Relaxed surfaces of Pt3MnNi2 (Pmmm)

Miller indices refer to the conventional cell with roughly a = 3.8 Å, b = 3.8 Å, c = 11.3 Å. A slab's termination, or an adsorbate's site, needn't be the most stable one. Unless it was free, the lattice is the bulk crystal's, which may come from another functional.

A (113) slab (10 Mn, 20 Ni and 30 Pt atoms, net moment 68.9 μB), relaxed in r2SCAN:
60
Lattice="5.3699 0 0 2.5555 13.9204 0 0 0 23.2629" pbc="T T F"
Mn 5.191 13.822 7.091
Pt 1.289 2.314 7.159
Pt 3.955 2.325 7.164
Mn 5.285 4.693 7.222
Pt 3.852 11.357 7.247
Pt 7.857 13.744 7.159
Pt 2.594 4.71 7.295
Ni 6.584 11.385 7.3
Pt 6.581 7.046 7.449
Ni 2.633 9.159 7.401
Ni 5.144 9.162 7.435
Ni 3.886 7.042 7.482
Pt 1.331 0.769 9.409
Pt 4.017 0.77 9.403
Mn 2.652 3.154 9.413
Ni 3.927 9.906 9.441
Pt 6.6 9.888 9.412
Mn 2.571 12.276 9.38
Pt 5.259 12.273 9.365
Pt 5.344 3.189 9.472
Ni 2.589 7.702 9.536
Ni 5.265 7.709 9.484
Ni 1.272 5.52 9.555
Pt 3.963 5.511 9.568
Ni 2.642 6.184 11.631
Ni 5.327 6.184 11.631
Pt 3.953 8.35 11.571
Ni 6.64 8.381 11.596
Pt 2.595 10.711 11.598
Mn 5.282 10.736 11.599
Pt 3.92 13.144 11.631
Pt 6.605 13.144 11.631
Mn 5.372 1.631 11.664
Pt 2.689 1.656 11.665
Pt 1.331 4.017 11.692
Ni 4.014 3.986 11.667
Ni 2.695 4.666 13.727
Ni 4.011 6.847 13.708
Pt 1.32 6.856 13.695
Ni 1.357 2.461 13.822
Ni 5.389 4.658 13.779
Mn 2.632 9.214 13.849
Pt 5.31 9.178 13.79
Pt 0.024 0.094 13.898
Mn 2.713 0.092 13.883
Pt 4.053 2.48 13.851
Pt 3.953 11.598 13.854
Pt 6.637 11.597 13.86
Ni 5.51 3.205 15.828
Ni 1.398 5.325 15.781
Pt 4.073 5.321 15.814
Ni 2.651 3.208 15.862
Pt 1.431 1.011 16.015
Ni 4.069 0.982 15.962
Pt 2.689 7.657 15.968
Mn 5.368 7.674 16.041
Pt 6.698 10.042 16.099
Pt 3.994 10.053 16.103
Pt 5.352 12.543 16.104
Mn 2.648 12.466 16.172

A (112) slab (10 Mn, 20 Ni and 30 Pt atoms, net moment 67.9 μB), relaxed in r2SCAN with the first 22 atoms held:
60
Lattice="5.3699 0 0 -0.0863 12.5595 0 0 0 25.9396" pbc="T T F"
Ni 1.278 8.415 11.044
Pt 3.963 8.389 11.031
Ni -0.043 6.28 11.519
Ni 2.642 6.28 11.519
Ni 4.006 4.144 11.994
Pt 1.321 4.17 12.006
Mn 0 1.819 12.379
Pt 2.685 1.839 12.388
Pt 1.278 11.986 12.732
Pt 3.963 11.986 12.732
Pt -0.043 9.573 13.076
Mn 2.642 9.593 13.086
Pt 1.321 7.241 13.458
Ni 4.006 7.267 13.471
Ni 0 5.132 13.946
Ni 2.685 5.132 13.946
Ni 1.364 2.997 14.421
Pt 4.049 3.023 14.433
Pt 0.043 0.691 14.815
Mn 2.728 0.671 14.806
Pt 1.321 10.838 15.159
Pt 4.006 10.838 15.159
Pt 1.215 6.357 7.308
Ni 3.916 6.34 7.354
Pt 2.632 4.083 7.522
Mn 5.306 4.069 7.469
Pt 1.293 1.73 7.812
Pt 3.96 1.743 7.819
Mn 2.545 11.914 8.138
Pt 5.206 11.852 8.222
Pt 1.223 9.531 8.628
Ni 3.938 9.539 8.693
Ni 5.284 7.436 9.106
Ni 2.578 7.431 9.168
Ni 1.276 5.283 9.618
Pt 3.973 5.276 9.632
Mn 2.65 2.933 9.911
Pt 5.345 2.977 9.958
Pt 1.327 0.586 10.293
Pt 4.011 0.584 10.29
Pt 2.606 10.743 10.621
Mn -0.073 10.751 10.633
Pt 2.668 8.453 15.506
Mn -0.007 8.496 15.551
Ni 1.362 6.18 15.848
Pt 4.041 6.168 15.838
Ni 0.052 4.029 16.289
Ni 2.698 4.028 16.314
Ni 4.104 1.83 16.794
Pt 1.399 1.838 16.865
Pt 2.727 12.118 17.23
Mn 0.007 12.088 17.333
Pt 4.061 9.703 17.639
Pt 1.353 9.721 17.653
Pt 0.043 7.37 17.933
Mn 2.725 7.402 18.007
Pt 1.428 5.079 18.222
Ni 4.098 5.083 18.171
Ni 2.879 3.033 18.5
Ni 5.31 3.057 18.48

A (001) slab (2 Mn, 4 Ni and 6 Pt atoms, net moment 13.8 μB), relaxed in r2SCAN with the first 4 atoms held:
12
Lattice="3.7665 0 0 0 3.8275 0 0 0 23.6219" pbc="T T F"
Ni 0 0 10.805
Ni 1.883 1.914 10.805
Pt 1.883 0 12.503
Ni 0 1.914 12.532
Mn 0 0 7.109
Pt 1.883 1.914 7.2
Pt 1.883 0 9.106
Ni 0 1.914 9.088
Pt 1.883 1.914 14.437
Mn 0 0 14.504
Pt 1.883 0 16.42
Pt 0 1.914 16.441

A (100) slab (6 Mn, 12 Ni and 18 Pt atoms, net moment 40.6 μB), relaxed in r2SCAN with the first 12 atoms held:
36
Lattice="3.7665 0 0 0 11.354 0 0 0 23.8487" pbc="T T F"
Pt 0 0 10.967
Pt 1.883 2.034 10.967
Ni 0 3.95 10.967
Ni 1.883 5.677 10.967
Ni 0 7.404 10.967
Pt 1.883 9.32 10.967
Pt 1.883 0 12.881
Mn 0 2.012 12.881
Pt 1.883 3.978 12.881
Ni 0 5.677 12.881
Pt 1.883 7.376 12.881
Mn 0 9.342 12.881
Pt 0 0 7.063
Pt 1.883 2.061 7.144
Pt 1.883 9.293 7.144
Ni 0 3.922 7.341
Ni 1.883 5.677 7.328
Ni 0 7.432 7.341
Pt 1.883 0 9.002
Mn 0 1.966 9.004
Mn 0 9.388 9.004
Pt 1.883 3.957 9.092
Ni 0 5.677 9.091
Pt 1.883 7.397 9.092
Ni 1.883 5.677 14.696
Pt 0 0 14.847
Pt 1.883 2.017 14.83
Ni 0 3.927 14.772
Ni 0 7.427 14.772
Pt 1.883 9.337 14.83
Ni 0 5.677 16.479
Pt 1.883 4.02 16.59
Pt 1.883 7.334 16.59
Pt 1.883 0 16.782
Mn 0 2.007 16.784
Mn 0 9.347 16.784

A (113) slab (8 Mn, 16 Ni and 24 Pt atoms, net moment 55.6 μB), relaxed in r2SCAN:
48
Lattice="5.3699 0 0 2.5555 13.9204 0 0 0 21.0732" pbc="T T F"
Mn 5.194 13.824 7.103
Pt 1.294 2.314 7.169
Pt 3.961 2.329 7.19
Mn 5.291 4.697 7.204
Pt 7.858 13.756 7.179
Pt 2.601 4.716 7.279
Pt 3.849 11.375 7.267
Ni 6.569 11.413 7.316
Pt 6.585 7.057 7.423
Ni 2.627 9.178 7.4
Ni 5.145 9.185 7.439
Ni 3.886 7.062 7.462
Pt 1.331 0.771 9.42
Pt 4.014 0.77 9.422
Mn 2.645 3.166 9.417
Ni 5.261 7.721 9.449
Ni 3.92 9.928 9.447
Pt 6.593 9.899 9.421
Mn 2.565 12.284 9.395
Pt 5.258 12.279 9.39
Pt 5.34 3.197 9.467
Ni 1.281 5.528 9.517
Pt 3.961 5.525 9.548
Ni 2.589 7.702 9.514
Pt 3.965 8.396 11.525
Ni 4.005 3.992 11.627
Ni 2.664 6.199 11.624
Ni 5.337 6.218 11.559
Ni 6.644 8.392 11.556
Pt 2.585 10.724 11.606
Pt 2.667 1.641 11.683
Mn 5.361 1.636 11.678
Pt 1.332 4.022 11.652
Mn 5.28 10.754 11.656
Pt 6.594 13.15 11.654
Pt 3.912 13.15 11.651
Ni 2.78 4.735 13.634
Ni 4.039 6.859 13.611
Ni 5.298 4.742 13.673
Pt 1.341 6.863 13.65
Ni 1.357 2.507 13.757
Pt 4.077 2.545 13.807
Pt 5.325 9.204 13.795
Pt 0.067 0.164 13.894
Mn 2.634 9.223 13.869
Pt 3.964 11.591 13.883
Pt 6.631 11.607 13.904
Mn 2.732 0.097 13.97

A (113) slab with O added as an adsorbate (8 Mn, 16 Ni, 1 O and 24 Pt atoms, net moment 55.2 μB), relaxed in r2SCAN with the first 24 atoms held:
49
Lattice="5.3699 0 0 2.5555 13.9204 0 0 0 21.0732" pbc="T T F"
Pt 1.294 2.314 5.919
Pt 3.961 2.329 5.94
Mn 5.194 13.824 5.853
Pt 7.858 13.756 5.929
Pt 2.601 4.716 6.029
Mn 5.291 4.697 5.954
Pt 3.849 11.375 6.017
Ni 2.627 9.178 6.15
Ni 6.569 11.413 6.066
Ni 3.886 7.062 6.212
Pt 6.585 7.057 6.173
Ni 5.145 9.185 6.189
Mn 2.565 12.284 8.145
Pt 5.258 12.279 8.14
Pt 1.331 0.771 8.17
Pt 4.014 0.77 8.172
Mn 2.645 3.166 8.167
Pt 5.34 3.197 8.217
Ni 5.261 7.721 8.199
Ni 3.92 9.928 8.197
Pt 6.593 9.899 8.171
Ni 1.281 5.528 8.267
Pt 3.961 5.525 8.298
Ni 2.589 7.702 8.264
Ni 5.346 6.219 10.292
Pt 3.951 8.377 10.292
Ni 6.642 8.412 10.299
Pt 2.667 1.647 10.422
Mn 5.362 1.629 10.421
Pt 1.323 4.034 10.431
Ni 4.01 3.985 10.382
Ni 2.647 6.201 10.354
Pt 2.587 10.725 10.352
Mn 5.279 10.76 10.397
Pt 3.916 13.149 10.396
Pt 6.597 13.149 10.399
Pt 1.339 6.918 12.368
Ni 4.026 6.9 12.412
Ni 1.353 2.502 12.509
Ni 2.693 4.697 12.453
Ni 5.38 4.694 12.496
Pt 5.319 9.227 12.532
Pt 0.08 0.142 12.642
Pt 4.069 2.475 12.55
Mn 2.637 9.232 12.618
Pt 3.967 11.598 12.633
Mn 2.739 0.087 12.717
Pt 6.633 11.608 12.652
O 4.027 5.416 13.483

A (113) slab with O added as an adsorbate (8 Mn, 16 Ni, 1 O and 24 Pt atoms, net moment 55.1 μB), relaxed in r2SCAN with the first 24 atoms held:
49
Lattice="5.3699 0 0 2.5555 13.9204 0 0 0 21.0732" pbc="T T F"
Pt 1.294 2.314 5.919
Pt 3.961 2.329 5.94
Mn 5.194 13.824 5.853
Pt 7.858 13.756 5.929
Pt 2.601 4.716 6.029
Mn 5.291 4.697 5.954
Pt 3.849 11.375 6.017
Ni 2.627 9.178 6.15
Ni 6.569 11.413 6.066
Ni 3.886 7.062 6.212
Pt 6.585 7.057 6.173
Ni 5.145 9.185 6.189
Mn 2.565 12.284 8.145
Pt 5.258 12.279 8.14
Pt 1.331 0.771 8.17
Pt 4.014 0.77 8.172
Mn 2.645 3.166 8.167
Pt 5.34 3.197 8.217
Ni 5.261 7.721 8.199
Ni 3.92 9.928 8.197
Pt 6.593 9.899 8.171
Ni 1.281 5.528 8.267
Pt 3.961 5.525 8.298
Ni 2.589 7.702 8.264
Ni 5.342 6.216 10.3
Pt 3.965 8.391 10.274
Ni 6.645 8.39 10.301
Pt 2.59 10.719 10.347
Mn 5.368 1.617 10.418
Pt 1.329 4.008 10.405
Ni 4.008 3.994 10.37
Ni 2.661 6.199 10.366
Mn 5.286 10.747 10.397
Pt 3.908 13.138 10.403
Pt 6.587 13.157 10.433
Pt 2.659 1.635 10.451
Ni 2.807 4.747 12.376
Ni 5.304 4.765 12.411
Pt 1.349 6.855 12.394
Ni 4.049 6.855 12.355
Pt 4.123 2.569 12.514
Pt 5.326 9.18 12.543
Ni 1.424 2.581 12.583
Mn 2.634 9.194 12.624
Pt 3.969 11.529 12.621
Pt 6.627 11.545 12.645
Pt 5.347 0.051 12.67
Mn 2.758 0.051 12.785
O 1.43 1.068 13.678
